Relaxed structures from a DFT study of the reaction Al* + WCl6(g) → [1 W in Al's place, with 3 Cl adsorbed]* + AlCl3(g) at a top Al atom (originally bonded to 3 O) on bare α-Al2O3(0001)

They can include metastable forms and reference structures, such as a clean host or a free molecule. Learned potentials proposed many of the starting structures, and made any amorphous part.

A slab (Al55Cl3O84W), relaxed in r2SCAN+rVV10 with the first 35 atoms held:
143
Lattice="12.5758 0 0 -6.2879 10.891 0 0 0 27.5" pbc="T T F"
Al 0.001 0 6
Al 8.085 1.556 6
Al 3.594 3.112 6
Al -0.897 4.668 6
Al 7.187 6.224 6
Al 2.696 7.78 6
Al -1.796 9.335 6
O 11.002 0.59 6.137
O 1.299 1.069 6.137
O 3.871 1.453 6.137
O 6.511 2.146 6.137
O 9.383 2.625 6.137
O -0.621 3.009 6.137
O 2.019 3.702 6.137
O 4.892 4.181 6.137
O 7.464 4.565 6.137
O -2.472 5.258 6.137
O 0.401 5.737 6.137
O 2.972 6.121 6.137
O 5.612 6.814 6.137
O -4.091 7.293 6.137
O -1.519 7.677 6.137
O 1.121 8.369 6.137
O 3.994 8.848 6.137
O 6.565 9.233 6.137
O -3.37 9.925 6.137
O -0.498 10.404 6.137
O 2.074 10.789 6.137
Al 5.391 1.038 7.002
Al 0.899 2.594 7.002
Al 8.984 4.149 7.002
Al 4.492 5.705 7.002
Al 0.001 7.261 7.002
Al -4.491 8.817 7.002
Al 3.594 10.373 7.002
Al 2.697 0.519 7.285
Al 10.783 2.074 7.281
Al 6.284 3.631 7.282
Al 1.8 5.191 7.283
Al -2.692 6.746 7.281
Al 5.386 8.297 7.282
Al 0.899 9.848 7.283
O 4.278 0.065 8.281
O 6.792 0.568 8.288
O 9.601 0.941 8.284
O -0.218 1.618 8.292
O 2.297 2.112 8.283
O 5.108 2.484 8.285
O 7.876 3.173 8.296
O 10.382 3.671 8.295
O 0.606 4.032 8.278
O 3.369 4.727 8.268
O 5.898 5.22 8.271
O 8.696 5.596 8.29
O -1.124 6.286 8.27
O 1.396 6.789 8.267
O 4.203 7.158 8.274
O 6.981 7.844 8.279
O -3.095 8.34 8.283
O -0.285 8.724 8.268
O 2.489 9.404 8.273
O 5.002 9.894 8.275
O -4.775 10.268 8.282
Al -0.89 4.682 9.145
Al 7.175 6.224 9.144
Al 8.091 1.547 9.151
Al 3.581 3.113 9.174
Al 2.69 7.779 9.19
Al -1.789 9.343 9.172
Al -6.277 10.878 9.172
Al 5.388 1.041 9.592
Al 0.899 2.596 9.592
Al 8.985 4.152 9.609
Al 4.458 5.726 9.604
Al 0.035 7.273 9.607
Al -4.484 8.811 9.593
Al 3.591 10.338 9.579
O 4.675 4.075 10.411
O 0.214 5.618 10.421
O 2.949 6.339 10.439
O 5.806 6.709 10.421
O -1.505 7.914 10.413
O 1.32 8.283 10.439
O 8.377 0.111 10.466
O 11.182 0.451 10.456
O 1.109 0.974 10.486
O 3.885 1.661 10.483
O 6.719 2.074 10.51
O 9.208 2.541 10.53
O -0.653 3.222 10.504
O 2.174 3.583 10.491
O 7.481 4.756 10.509
O -2.311 5.143 10.507
O 8.319 7.152 10.501
O 3.82 8.752 10.474
O 6.586 9.427 10.491
O -3.196 9.809 10.484
O -0.674 10.329 10.489
Al 10.802 1.997 11.365
Al 6.176 3.694 11.36
Al -2.597 6.801 11.362
Al 2.711 0.519 11.48
Al 1.827 5.225 11.522
Al 5.35 8.264 11.498
Al 0.889 9.788 11.501
Al 8.105 1.495 11.705
Al -0.836 4.764 11.698
Al 7.089 6.221 11.696
Al 3.589 3.15 11.779
Al 2.682 7.731 11.796
Al -1.769 9.316 11.778
Al -6.275 10.876 11.763
O 6.985 0.468 12.635
O 9.629 1.151 12.613
O -0.419 1.559 12.59
O 2.489 2.005 12.631
O 5.165 2.692 12.577
O 0.591 4.248 12.627
O 3.238 4.679 12.592
O 6.037 5.09 12.553
O -1.315 6.224 12.566
O 1.482 6.686 12.578
O 4.227 7.287 12.576
O 6.801 7.719 12.618
O -2.94 8.182 12.581
O -0.269 8.857 12.588
O 2.31 9.303 12.62
O 5.173 9.784 12.632
O -4.764 10.479 12.636
O -2.193 10.844 12.632
Al 5.391 1.023 12.772
Al 0.915 2.599 12.767
O 7.809 3.074 12.828
O -2.064 3.648 12.778
O 8.643 5.728 12.78
Al -4.497 8.815 12.765
Al 3.6 10.362 12.822
Al 4.509 5.692 13.268
Al -0.029 7.25 13.27
W 8.999 4.172 13.494
Cl 4.699 5.638 15.386
Cl -0.179 7.17 15.39
Cl 9.031 4.193 15.711

A slab (Al55Cl3O84W), relaxed in r2SCAN+rVV10 with the first 35 atoms held:
143
Lattice="12.5758 0 0 -6.2879 10.891 0 0 0 27.5" pbc="T T F"
Al 0.001 0 6
Al 8.085 1.556 6
Al 3.594 3.112 6
Al -0.897 4.668 6
Al 7.187 6.224 6
Al 2.696 7.78 6
Al -1.796 9.335 6
O 11.002 0.59 6.137
O 1.299 1.069 6.137
O 3.871 1.453 6.137
O 6.511 2.146 6.137
O 9.383 2.625 6.137
O -0.621 3.009 6.137
O 2.019 3.702 6.137
O 4.892 4.181 6.137
O 7.464 4.565 6.137
O -2.472 5.258 6.137
O 0.401 5.737 6.137
O 2.972 6.121 6.137
O 5.612 6.814 6.137
O -4.091 7.293 6.137
O -1.519 7.677 6.137
O 1.121 8.369 6.137
O 3.994 8.848 6.137
O 6.565 9.233 6.137
O -3.37 9.925 6.137
O -0.498 10.404 6.137
O 2.074 10.789 6.137
Al 5.391 1.038 7.002
Al 0.899 2.594 7.002
Al 8.984 4.149 7.002
Al 4.492 5.705 7.002
Al 0.001 7.261 7.002
Al -4.491 8.817 7.002
Al 3.594 10.373 7.002
Al 2.698 0.516 7.289
Al 10.782 2.072 7.281
Al 6.285 3.627 7.282
Al 1.8 5.186 7.281
Al -2.695 6.75 7.283
Al 5.392 8.3 7.281
Al 0.895 9.854 7.281
O 4.282 0.071 8.269
O 6.795 0.565 8.274
O 9.596 0.94 8.277
O -0.22 1.621 8.294
O 2.288 2.12 8.277
O 5.108 2.496 8.283
O 7.881 3.181 8.287
O 10.384 3.672 8.299
O 0.604 4.041 8.289
O 3.371 4.729 8.277
O 5.897 5.225 8.277
O 8.701 5.591 8.288
O -1.117 6.282 8.279
O 1.402 6.782 8.282
O 4.2 7.154 8.279
O 6.974 7.841 8.277
O -3.087 8.336 8.284
O -0.281 8.71 8.267
O 2.482 9.395 8.279
O 4.99 9.893 8.269
O -4.777 10.271 8.277
Al 8.082 1.551 9.14
Al -0.896 4.676 9.149
Al 7.186 6.229 9.141
Al 3.583 3.102 9.175
Al 2.694 7.78 9.184
Al -1.786 9.354 9.178
Al 6.294 10.873 9.178
Al 5.381 1.037 9.629
Al 0.903 2.579 9.591
Al 8.981 4.151 9.613
Al 4.472 5.719 9.573
Al 0.023 7.279 9.576
Al -4.478 8.827 9.628
Al 3.59 10.341 9.574
O 11.171 0.446 10.445
O 3.858 1.682 10.448
O 4.683 4.104 10.443
O -1.479 7.891 10.442
O 6.561 9.444 10.449
O -3.166 9.827 10.448
O -0.67 10.296 10.444
O 8.38 0.108 10.455
O 1.106 0.977 10.495
O 6.74 2.08 10.452
O 9.213 2.545 10.525
O -0.659 3.224 10.512
O 2.167 3.588 10.494
O 7.478 4.758 10.522
O -2.312 5.151 10.529
O 0.211 5.639 10.467
O 2.971 6.326 10.476
O 5.785 6.696 10.453
O 8.314 7.133 10.453
O 1.302 8.263 10.479
O 3.814 8.741 10.479
Al 10.792 1.967 11.352
Al 6.202 3.639 11.357
Al -2.646 6.843 11.363
Al 2.727 0.488 11.528
Al 1.816 5.179 11.483
Al 5.418 8.311 11.495
Al 0.859 9.874 11.493
Al 8.073 1.495 11.695
Al -0.874 4.721 11.704
Al 7.136 6.265 11.693
Al 3.62 3.062 11.777
Al 2.696 7.786 11.763
Al -1.824 9.384 11.792
Al -6.228 10.85 11.782
O 5.191 2.663 12.532
O -2.973 8.207 12.533
O 4.155 0.029 12.603
O 6.936 0.488 12.57
O 9.609 1.17 12.608
O -0.431 1.546 12.584
O 2.476 1.998 12.643
O 0.582 4.244 12.63
O 3.214 4.62 12.618
O 6.096 5.097 12.611
O -1.33 6.198 12.62
O 1.554 6.668 12.619
O 4.225 7.342 12.618
O 6.84 7.765 12.561
O -0.292 8.917 12.622
O 2.296 9.319 12.621
O 5.159 9.797 12.624
O -4.733 10.411 12.608
Al 0.903 2.582 12.75
O 7.784 3.087 12.775
O -2.075 3.657 12.823
Al 4.51 5.688 12.828
O 8.661 5.736 12.778
Al -0.017 7.269 12.817
Al 3.589 10.387 12.817
Al 5.414 1.059 13.253
Al -4.476 8.796 13.252
W 8.96 4.166 13.49
Cl 5.562 1.249 15.37
Cl -4.452 8.567 15.37
Cl 8.903 4.175 15.707

A slab (Al55Cl3O84W), relaxed in r2SCAN+rVV10 with the first 35 atoms held:
143
Lattice="12.5758 0 0 -6.2879 10.891 0 0 0 27.5" pbc="T T F"
Al 0.001 0 6
Al 8.085 1.556 6
Al 3.594 3.112 6
Al -0.897 4.668 6
Al 7.187 6.224 6
Al 2.696 7.78 6
Al -1.796 9.335 6
O 11.002 0.59 6.137
O 1.299 1.069 6.137
O 3.871 1.453 6.137
O 6.511 2.146 6.137
O 9.383 2.625 6.137
O -0.621 3.009 6.137
O 2.019 3.702 6.137
O 4.892 4.181 6.137
O 7.464 4.565 6.137
O -2.472 5.258 6.137
O 0.401 5.737 6.137
O 2.972 6.121 6.137
O 5.612 6.814 6.137
O -4.091 7.293 6.137
O -1.519 7.677 6.137
O 1.121 8.369 6.137
O 3.994 8.848 6.137
O 6.565 9.233 6.137
O -3.37 9.925 6.137
O -0.498 10.404 6.137
O 2.074 10.789 6.137
Al 5.391 1.038 7.002
Al 0.899 2.594 7.002
Al 8.984 4.149 7.002
Al 4.492 5.705 7.002
Al 0.001 7.261 7.002
Al -4.491 8.817 7.002
Al 3.594 10.373 7.002
Al 2.698 0.516 7.289
Al 10.782 2.072 7.281
Al 6.285 3.627 7.281
Al 1.8 5.186 7.281
Al -2.695 6.75 7.283
Al 5.392 8.3 7.281
Al 0.895 9.854 7.281
O 4.282 0.071 8.269
O 6.795 0.565 8.274
O 9.596 0.94 8.277
O -0.22 1.621 8.294
O 2.289 2.12 8.277
O 5.108 2.496 8.283
O 7.881 3.181 8.287
O 10.384 3.673 8.299
O 0.604 4.041 8.289
O 3.371 4.728 8.277
O 5.897 5.225 8.277
O 8.701 5.591 8.288
O -1.117 6.282 8.279
O 1.402 6.782 8.282
O 4.2 7.154 8.279
O 6.974 7.841 8.277
O -3.087 8.336 8.284
O -0.281 8.71 8.267
O 2.482 9.395 8.279
O 4.99 9.892 8.269
O -4.777 10.271 8.277
Al 8.082 1.551 9.14
Al -0.895 4.676 9.149
Al 7.186 6.229 9.141
Al 3.583 3.102 9.175
Al 2.694 7.78 9.184
Al -1.786 9.354 9.178
Al 6.294 10.873 9.177
Al 5.382 1.037 9.629
Al 0.903 2.579 9.591
Al 8.98 4.151 9.613
Al 4.472 5.719 9.573
Al 0.024 7.279 9.576
Al -4.478 8.827 9.628
Al 3.59 10.341 9.574
O 11.172 0.445 10.444
O 3.858 1.683 10.449
O 4.682 4.104 10.444
O -1.478 7.891 10.441
O 6.561 9.444 10.449
O -3.166 9.827 10.448
O -0.669 10.296 10.444
O 8.38 0.108 10.455
O 1.106 0.978 10.495
O 6.74 2.081 10.452
O 9.213 2.545 10.526
O -0.66 3.224 10.512
O 2.167 3.588 10.495
O 7.478 4.758 10.522
O -2.313 5.151 10.53
O 0.211 5.639 10.467
O 2.971 6.326 10.476
O 5.785 6.696 10.453
O 8.314 7.133 10.453
O 1.302 8.263 10.479
O 3.814 8.741 10.479
Al 10.793 1.966 11.351
Al 6.202 3.64 11.357
Al -2.645 6.843 11.363
Al 2.728 0.488 11.528
Al 1.816 5.18 11.483
Al 5.417 8.312 11.495
Al 0.859 9.874 11.493
Al 8.074 1.496 11.695
Al -0.874 4.721 11.704
Al 7.136 6.265 11.693
Al 3.621 3.062 11.777
Al 2.696 7.786 11.763
Al -1.824 9.384 11.792
Al -6.227 10.85 11.782
O 5.192 2.663 12.533
O -2.972 8.207 12.532
O 4.154 0.029 12.602
O 6.937 0.489 12.571
O 9.61 1.17 12.607
O -0.431 1.546 12.583
O 2.477 1.998 12.643
O 0.582 4.244 12.63
O 3.214 4.62 12.618
O 6.095 5.097 12.61
O -1.33 6.198 12.62
O 1.554 6.669 12.619
O 4.225 7.342 12.618
O 6.84 7.765 12.562
O -0.292 8.917 12.622
O 2.296 9.32 12.621
O 5.159 9.797 12.623
O -4.733 10.411 12.608
Al 0.903 2.581 12.75
O 7.785 3.089 12.777
O -2.074 3.659 12.828
Al 4.51 5.688 12.827
O 8.659 5.736 12.78
Al -0.017 7.27 12.818
Al 3.589 10.387 12.817
Al 5.414 1.059 13.254
Al -4.476 8.796 13.252
W 8.961 4.168 13.493
Cl 5.557 1.241 15.372
Cl -4.443 8.567 15.369
Cl 8.917 4.176 15.71

A slab (Al55Cl3O84W), relaxed in r2SCAN+rVV10 with the first 35 atoms held:
143
Lattice="12.5758 0 0 -6.2879 10.891 0 0 0 27.5" pbc="T T F"
Al 0.001 0 6
Al 8.085 1.556 6
Al 3.594 3.112 6
Al -0.897 4.668 6
Al 7.187 6.224 6
Al 2.696 7.78 6
Al -1.796 9.335 6
O 11.002 0.59 6.137
O 1.299 1.069 6.137
O 3.871 1.453 6.137
O 6.511 2.146 6.137
O 9.383 2.625 6.137
O -0.621 3.009 6.137
O 2.019 3.702 6.137
O 4.892 4.181 6.137
O 7.464 4.565 6.137
O -2.472 5.258 6.137
O 0.401 5.737 6.137
O 2.972 6.121 6.137
O 5.612 6.814 6.137
O -4.091 7.293 6.137
O -1.519 7.677 6.137
O 1.121 8.369 6.137
O 3.994 8.848 6.137
O 6.565 9.233 6.137
O -3.37 9.925 6.137
O -0.498 10.404 6.137
O 2.074 10.789 6.137
Al 5.391 1.038 7.002
Al 0.899 2.594 7.002
Al 8.984 4.149 7.002
Al 4.492 5.705 7.002
Al 0.001 7.261 7.002
Al -4.491 8.817 7.002
Al 3.594 10.373 7.002
Al 2.698 0.516 7.289
Al 10.782 2.072 7.281
Al 6.285 3.627 7.281
Al 1.8 5.186 7.281
Al -2.695 6.75 7.283
Al 5.392 8.3 7.281
Al 0.895 9.854 7.281
O 4.282 0.071 8.269
O 6.795 0.565 8.274
O 9.596 0.94 8.277
O -0.22 1.621 8.294
O 2.289 2.12 8.277
O 5.108 2.496 8.284
O 7.881 3.181 8.287
O 10.384 3.672 8.299
O 0.604 4.041 8.289
O 3.371 4.728 8.277
O 5.897 5.225 8.277
O 8.701 5.591 8.288
O -1.117 6.282 8.279
O 1.402 6.782 8.282
O 4.2 7.154 8.279
O 6.974 7.841 8.277
O -3.087 8.336 8.284
O -0.281 8.71 8.267
O 2.482 9.395 8.279
O 4.99 9.892 8.269
O -4.777 10.271 8.277
Al 8.082 1.551 9.14
Al -0.895 4.676 9.149
Al 7.186 6.229 9.141
Al 3.583 3.102 9.175
Al 2.694 7.78 9.184
Al -1.786 9.354 9.177
Al 6.294 10.873 9.178
Al 5.382 1.038 9.629
Al 0.903 2.579 9.591
Al 8.98 4.151 9.613
Al 4.472 5.719 9.573
Al 0.024 7.279 9.575
Al -4.478 8.827 9.628
Al 3.59 10.341 9.574
O 11.171 0.445 10.444
O 3.858 1.683 10.449
O 4.682 4.104 10.444
O -1.478 7.891 10.441
O 6.561 9.444 10.449
O -3.166 9.827 10.447
O -0.669 10.296 10.444
O 8.38 0.108 10.455
O 1.106 0.977 10.495
O 6.74 2.081 10.452
O 9.213 2.545 10.526
O -0.66 3.224 10.512
O 2.167 3.588 10.495
O 7.478 4.758 10.522
O -2.313 5.151 10.53
O 0.211 5.639 10.467
O 2.971 6.326 10.476
O 5.785 6.696 10.453
O 8.314 7.133 10.453
O 1.303 8.263 10.478
O 3.814 8.741 10.478
Al 10.793 1.966 11.351
Al 6.202 3.64 11.358
Al -2.645 6.843 11.362
Al 2.727 0.488 11.528
Al 1.816 5.179 11.483
Al 5.417 8.312 11.495
Al 0.859 9.874 11.493
Al 8.073 1.496 11.695
Al -0.874 4.721 11.704
Al 7.135 6.265 11.693
Al 3.621 3.062 11.778
Al 2.696 7.786 11.763
Al -1.824 9.384 11.791
Al -6.228 10.85 11.782
O 5.192 2.662 12.533
O -2.972 8.207 12.531
O 4.154 0.028 12.602
O 6.936 0.488 12.571
O 9.609 1.17 12.607
O -0.431 1.546 12.584
O 2.477 1.997 12.643
O 0.581 4.244 12.63
O 3.214 4.62 12.618
O 6.095 5.097 12.609
O -1.33 6.198 12.62
O 1.554 6.668 12.619
O 4.224 7.342 12.618
O 6.84 7.765 12.562
O -0.292 8.917 12.621
O 2.296 9.32 12.621
O 5.159 9.797 12.624
O -4.733 10.411 12.608
Al 0.903 2.581 12.749
O 7.785 3.089 12.777
O -2.075 3.659 12.828
Al 4.51 5.688 12.827
O 8.659 5.736 12.78
Al -0.017 7.269 12.818
Al 3.589 10.387 12.818
Al 5.413 1.058 13.254
Al -4.475 8.795 13.252
W 8.96 4.168 13.494
Cl 5.557 1.23 15.372
Cl -4.44 8.562 15.369
Cl 8.911 4.179 15.71
